Relaxed crystal structures

LuScO3 (P63cm), relaxed in r2SCAN0:
{"group": "P6_3cm", "cell": {"a": 6.07, "c": 12.049}, "sites": [["Lu", "2a", 0, 0, 0], ["Lu", "4b", "1/3", "2/3", 0.038], ["Sc", "6c", 0.3335, 0, 0.2722], ["O", "2a", 0, 0, 0.3001], ["O", "4b", "1/3", "2/3", 0.2507], ["O", "6c", 0.3065, 0, 0.1034], ["O", "6c", 0.3612, 0, 0.4398]]}

Lu6Sc5AlO18 (Cm), relaxed in r2SCAN0:
{"group": "Cm", "cell": {"a": 6.018, "b": 10.426, "c": 11.965, "beta": 89.63}, "sites": [["Lu", "2a", 0, 0, 0.003], ["Lu", "2a", 0.0086, 0, 0.4964], ["Lu", "4b", -0.0044, 0.3352, 0.0421], ["Lu", "4b", 0.0037, 0.3342, 0.5345], ["Al", "2a", 0.334, 0, 0.2719], ["Sc", "4b", 0.8329, 0.1666, 0.2727], ["Sc", "2a", 0.6672, 0, 0.7725], ["Sc", "4b", 0.168, 0.1667, 0.7728], ["O", "2a", 0.0229, 0, 0.2963], ["O", "2a", -0.0002, 0, 0.8007], ["O", "4b", 0.4886, 0.1561, 0.2543], ["O", "4b", 0.0017, 0.3329, 0.7516], ["O", "2a", 0.3013, 0, 0.1158], ["O", "4b", 0.844, 0.1544, 0.1054], ["O", "2a", 0.6938, 0, 0.6022], ["O", "4b", 0.158, 0.1526, 0.602], ["O", "2a", 0.367, 0, 0.427], ["O", "4b", 0.825, 0.1788, 0.4391], ["O", "2a", 0.6359, 0, 0.9422], ["O", "4b", 0.1807, 0.179, 0.942]]}

Lu5MgSc5SiO18 (Cm), relaxed in r2SCAN0:
{"group": "Cm", "cell": {"a": 5.998, "b": 10.289, "c": 11.942, "beta": 90.26}, "sites": [["Lu", "2a", 0, 0, 0.001], ["Mg", "2a", -0.0167, 0, 0.5188], ["Lu", "4b", 0.0006, 0.3338, 0.0376], ["Lu", "4b", -0.0019, 0.3334, 0.5276], ["Si", "2a", 0.3432, 0, 0.2699], ["Sc", "4b", 0.8475, 0.1635, 0.2744], ["Sc", "2a", 0.6633, 0, 0.769], ["Sc", "4b", 0.1649, 0.1655, 0.7669], ["O", "2a", 0.0567, 0, 0.2819], ["O", "2a", -0.0053, 0, 0.7989], ["O", "4b", 0.4882, 0.148, 0.2542], ["O", "4b", -0.0024, 0.3317, 0.7525], ["O", "2a", 0.3138, 0, 0.1203], ["O", "4b", 0.8464, 0.1556, 0.1061], ["O", "2a", 0.6842, 0, 0.6014], ["O", "4b", 0.1549, 0.1498, 0.5974], ["O", "2a", 0.3805, 0, 0.4116], ["O", "4b", 0.8261, 0.1714, 0.4359], ["O", "2a", 0.6394, 0, 0.9415], ["O", "4b", 0.1819, 0.1767, 0.9408]]}

CaLu5Sc5SiO18 (Cm), relaxed in r2SCAN0:
{"group": "Cm", "cell": {"a": 6.011, "b": 10.422, "c": 12.018, "beta": 89.79}, "sites": [["Lu", "2a", 0, 0, 0.002], ["Ca", "2a", 0.0085, 0, 0.5012], ["Lu", "4b", 0, 0.3342, 0.036], ["Lu", "4b", 0.0057, 0.3329, 0.5275], ["Si", "2a", 0.3415, 0, 0.2679], ["Sc", "4b", 0.8425, 0.1657, 0.2707], ["Sc", "2a", 0.6672, 0, 0.7706], ["Sc", "4b", 0.1704, 0.167, 0.7712], ["O", "2a", 0.0517, 0, 0.2854], ["O", "2a", 0.0007, 0, 0.7975], ["O", "4b", 0.4853, 0.1466, 0.2512], ["O", "4b", 0.0037, 0.3327, 0.7643], ["O", "2a", 0.309, 0, 0.1208], ["O", "4b", 0.846, 0.1567, 0.1052], ["O", "2a", 0.6701, 0, 0.6023], ["O", "4b", 0.1692, 0.1629, 0.6028], ["O", "2a", 0.3819, 0, 0.4096], ["O", "4b", 0.8218, 0.1827, 0.4306], ["O", "2a", 0.6439, 0, 0.944], ["O", "4b", 0.1805, 0.175, 0.9441]]}

Lu6Sc5SiO17N (Cm), relaxed in r2SCAN0:
{"group": "Cm", "cell": {"a": 6.017, "b": 10.383, "c": 11.94, "beta": 89.51}, "sites": [["Lu", "2a", 0, 0, 0.002], ["Lu", "2a", 0.0115, 0, 0.4887], ["Lu", "4b", -0.0022, 0.3352, 0.0369], ["Lu", "4b", 0.0075, 0.3333, 0.5304], ["Si", "2a", 0.3315, 0, 0.2687], ["Sc", "4b", 0.8402, 0.1636, 0.2698], ["Sc", "2a", 0.6701, 0, 0.7675], ["Sc", "4b", 0.1698, 0.1659, 0.7682], ["N", "2a", 0.0412, 0, 0.2908], ["O", "2a", 0.0004, 0, 0.7966], ["O", "4b", 0.4835, 0.1435, 0.2519], ["O", "4b", 0.0039, 0.3325, 0.7478], ["O", "2a", 0.3073, 0, 0.1151], ["O", "4b", 0.8427, 0.1584, 0.1015], ["O", "2a", 0.696, 0, 0.5974], ["O", "4b", 0.1613, 0.1513, 0.5973], ["O", "2a", 0.3802, 0, 0.4172], ["O", "4b", 0.8247, 0.1817, 0.4354], ["O", "2a", 0.6399, 0, 0.9385], ["O", "4b", 0.182, 0.1768, 0.9382]]}

CaLu5Sc5SiO18 (Pmc21), relaxed in r2SCAN0:
{"group": "Pmc2_1", "cell": {"a": 10.406, "b": 6.008, "c": 12.001}, "sites": [["Ca", "2a", 0, -0.0068, 0.006], ["Lu", "2b", 0.5, 0.5016, 0], ["Lu", "4c", 0.3317, -0.0016, 0.0391], ["Lu", "4c", 0.1643, 0.4973, 0.0274], ["Si", "2a", 0, 0.3473, 0.271], ["Sc", "2b", 0.5, 0.8353, 0.2734], ["Sc", "4c", 0.1602, 0.8432, 0.2714], ["Sc", "4c", 0.3267, 0.3359, 0.272], ["O", "2a", 0, 0.0586, 0.2844], ["O", "2b", 0.5, 0.4986, 0.2978], ["O", "4c", 0.1449, 0.4861, 0.2641], ["O", "4c", 0.3309, 0.0019, 0.2508], ["O", "2a", 0, 0.3326, 0.1229], ["O", "2b", 0.5, 0.8077, 0.1046], ["O", "4c", 0.1587, 0.8264, 0.1058], ["O", "4c", 0.3403, 0.3524, 0.1041], ["O", "2a", 0, 0.3761, 0.4181], ["O", "2b", 0.5, 0.8588, 0.4416], ["O", "4c", 0.1809, 0.8229, 0.4364], ["O", "4c", 0.3216, 0.3187, 0.4386]]}

CaLu5Sc5SiO18 (Pc), relaxed in r2SCAN0:
{"group": "Pc", "cell": {"a": 10.416, "b": 6.014, "c": 11.959, "beta": 90.44}, "sites": [["Lu", "2a", 0, 0.001, 0], ["Lu", "2a", 0.4952, 0.5013, 0.0008], ["Ca", "2a", 0.3314, 0.0016, 0.0234], ["Lu", "2a", 0.6628, 0.0013, 0.0362], ["Lu", "2a", 0.1681, 0.499, 0.036], ["Lu", "2a", 0.8321, 0.5, 0.0372], ["Sc", "2a", 0.005, 0.3362, 0.2728], ["Sc", "2a", 0.4915, 0.8433, 0.2683], ["Sc", "2a", 0.1712, 0.8442, 0.2709], ["Sc", "2a", 0.8314, 0.8338, 0.2713], ["Si", "2a", 0.3314, 0.3464, 0.2696], ["Sc", "2a", 0.6589, 0.3348, 0.2695], ["O", "2a", 0.0005, 0.0019, 0.297], ["O", "2a", 0.4762, 0.4855, 0.289], ["O", "2a", 0.1872, 0.4877, 0.2538], ["O", "2a", 0.832, 0.4972, 0.2514], ["O", "2a", 0.3314, 0.0576, 0.2657], ["O", "2a", 0.6622, 0.0006, 0.2493], ["O", "2a", 0.002, 0.3121, 0.1045], ["O", "2a", 0.4961, 0.8068, 0.1027], ["O", "2a", 0.1526, 0.8392, 0.1048], ["O", "2a", 0.8439, 0.8469, 0.1021], ["O", "2a", 0.3471, 0.3586, 0.1223], ["O", "2a", 0.6522, 0.3486, 0.1022], ["O", "2a", -0.0012, 0.36, 0.4394], ["O", "2a", 0.5062, 0.8427, 0.4339], ["O", "2a", 0.1718, 0.8082, 0.4358], ["O", "2a", 0.8196, 0.821, 0.4393], ["O", "2a", 0.3152, 0.3474, 0.4168], ["O", "2a", 0.6724, 0.3244, 0.4374]]}

Lu5CdSc5SiO18 (Pc), relaxed in r2SCAN0:
{"group": "Pc", "cell": {"a": 10.375, "b": 6.001, "c": 11.992, "beta": 90.47}, "sites": [["Lu", "2a", 0, 0.0004, 0], ["Lu", "2a", 0.4931, 0.5001, 0.0005], ["Cd", "2a", 0.3306, -0.0008, 0.0205], ["Lu", "2a", 0.6611, 0.0015, 0.037], ["Lu", "2a", 0.1688, 0.4982, 0.0374], ["Lu", "2a", 0.8313, 0.4998, 0.0366], ["Sc", "2a", 0.0046, 0.3372, 0.2731], ["Sc", "2a", 0.4888, 0.8461, 0.2679], ["Sc", "2a", 0.1719, 0.8473, 0.2708], ["Sc", "2a", 0.8304, 0.8343, 0.2714], ["Si", "2a", 0.3306, 0.3487, 0.2697], ["Sc", "2a", 0.6576, 0.3356, 0.2697], ["O", "2a", 0.0002, 0.002, 0.2975], ["O", "2a", 0.4757, 0.4886, 0.2891], ["O", "2a", 0.1861, 0.4908, 0.253], ["O", "2a", 0.8311, 0.4974, 0.2526], ["O", "2a", 0.3304, 0.0618, 0.268], ["O", "2a", 0.6606, 0.0005, 0.248], ["O", "2a", 0.0012, 0.3115, 0.1048], ["O", "2a", 0.4913, 0.8089, 0.1021], ["O", "2a", 0.1535, 0.8413, 0.105], ["O", "2a", 0.8436, 0.8464, 0.1024], ["O", "2a", 0.3475, 0.3597, 0.1234], ["O", "2a", 0.6511, 0.3498, 0.1025], ["O", "2a", -0.0011, 0.3606, 0.4395], ["O", "2a", 0.5051, 0.8444, 0.4333], ["O", "2a", 0.1734, 0.8099, 0.4361], ["O", "2a", 0.8182, 0.822, 0.4392], ["O", "2a", 0.3132, 0.3537, 0.4162], ["O", "2a", 0.6708, 0.3233, 0.4375]]}

Lu5CdSc5SiO18 (Pc), relaxed in r2SCAN:
{"group": "Pc", "cell": {"a": 10.406, "b": 6.017, "c": 12.033, "beta": 90.45}, "sites": [["Lu", "2a", 0, 0.0005, 0], ["Lu", "2a", 0.4939, 0.5001, 0.0005], ["Cd", "2a", 0.3309, -0.0008, 0.0209], ["Lu", "2a", 0.6617, 0.0015, 0.0386], ["Lu", "2a", 0.1689, 0.4981, 0.0389], ["Lu", "2a", 0.8318, 0.4999, 0.0385], ["Sc", "2a", 0.0049, 0.3378, 0.274], ["Sc", "2a", 0.4891, 0.8466, 0.2686], ["Sc", "2a", 0.1721, 0.848, 0.2713], ["Sc", "2a", 0.8307, 0.8344, 0.2723], ["Si", "2a", 0.331, 0.3494, 0.2704], ["Sc", "2a", 0.658, 0.3359, 0.2707], ["O", "2a", 0.0004, 0.0024, 0.2988], ["O", "2a", 0.4766, 0.4889, 0.2906], ["O", "2a", 0.186, 0.4914, 0.2528], ["O", "2a", 0.8315, 0.4977, 0.2522], ["O", "2a", 0.3307, 0.0618, 0.2687], ["O", "2a", 0.661, 0.0007, 0.2479], ["O", "2a", 0.0015, 0.3103, 0.1053], ["O", "2a", 0.4921, 0.8078, 0.1026], ["O", "2a", 0.1528, 0.8419, 0.1054], ["O", "2a", 0.8444, 0.8471, 0.103], ["O", "2a", 0.3486, 0.3609, 0.1238], ["O", "2a", 0.6512, 0.3501, 0.1031], ["O", "2a", -0.0011, 0.3615, 0.4406], ["O", "2a", 0.5065, 0.8451, 0.4341], ["O", "2a", 0.1735, 0.8088, 0.4368], ["O", "2a", 0.8181, 0.8212, 0.4402], ["O", "2a", 0.3128, 0.3548, 0.4171], ["O", "2a", 0.672, 0.3229, 0.4386]]}

Lu5CdSc5SiO18 (P1), relaxed in r2SCAN0:
{"group": "P1", "cell": {"a": 6.004, "b": 6.008, "c": 11.94, "alpha": 90.36, "beta": 89.13, "gamma": 120.08}, "sites": [["Lu", "1a", 0, 0, 0], ["Lu", "1a", 0.018, 0.001, 0.4905], ["Sc", "1a", 0.3323, 0.6703, 0.0302], ["Lu", "1a", 0.6593, 0.3296, 0.038], ["Lu", "1a", 0.3477, 0.6678, 0.5289], ["Lu", "1a", 0.6806, 0.3356, 0.5298], ["Si", "1a", 0.3399, -0.0001, 0.266], ["Cd", "1a", 0.0078, 0.34, 0.267], ["Sc", "1a", 0.6698, 0.6693, 0.2662], ["Sc", "1a", 0.6711, 0.0006, 0.7682], ["Sc", "1a", 0.0082, 0.6694, 0.7687], ["Sc", "1a", 0.3396, 0.3349, 0.7688], ["O", "1a", 0.0447, 0.9618, 0.2886], ["O", "1a", 0.593, 0.2978, 0.2432], ["O", "1a", 0.3791, 0.7448, 0.2571], ["O", "1a", 0.0028, 0.0013, 0.7983], ["O", "1a", 0.3399, 0.6661, 0.7462], ["O", "1a", 0.6757, 0.3367, 0.7489], ["O", "1a", 0.2964, 0.9786, 0.1119], ["O", "1a", 0.0138, 0.3298, 0.0945], ["O", "1a", 0.6776, 0.6912, 0.097], ["O", "1a", 0.6994, 0.001, 0.5978], ["O", "1a", 0.0164, 0.6999, 0.5971], ["O", "1a", 0.3189, 0.3058, 0.5981], ["O", "1a", 0.3835, 0.0167, 0.4168], ["O", "1a", 0.0146, 0.3553, 0.4386], ["O", "1a", 0.6568, 0.6447, 0.4342], ["O", "1a", 0.6278, 0.9929, 0.9389], ["O", "1a", 0.0153, 0.6467, 0.9379], ["O", "1a", 0.3629, 0.3643, 0.9383]]}
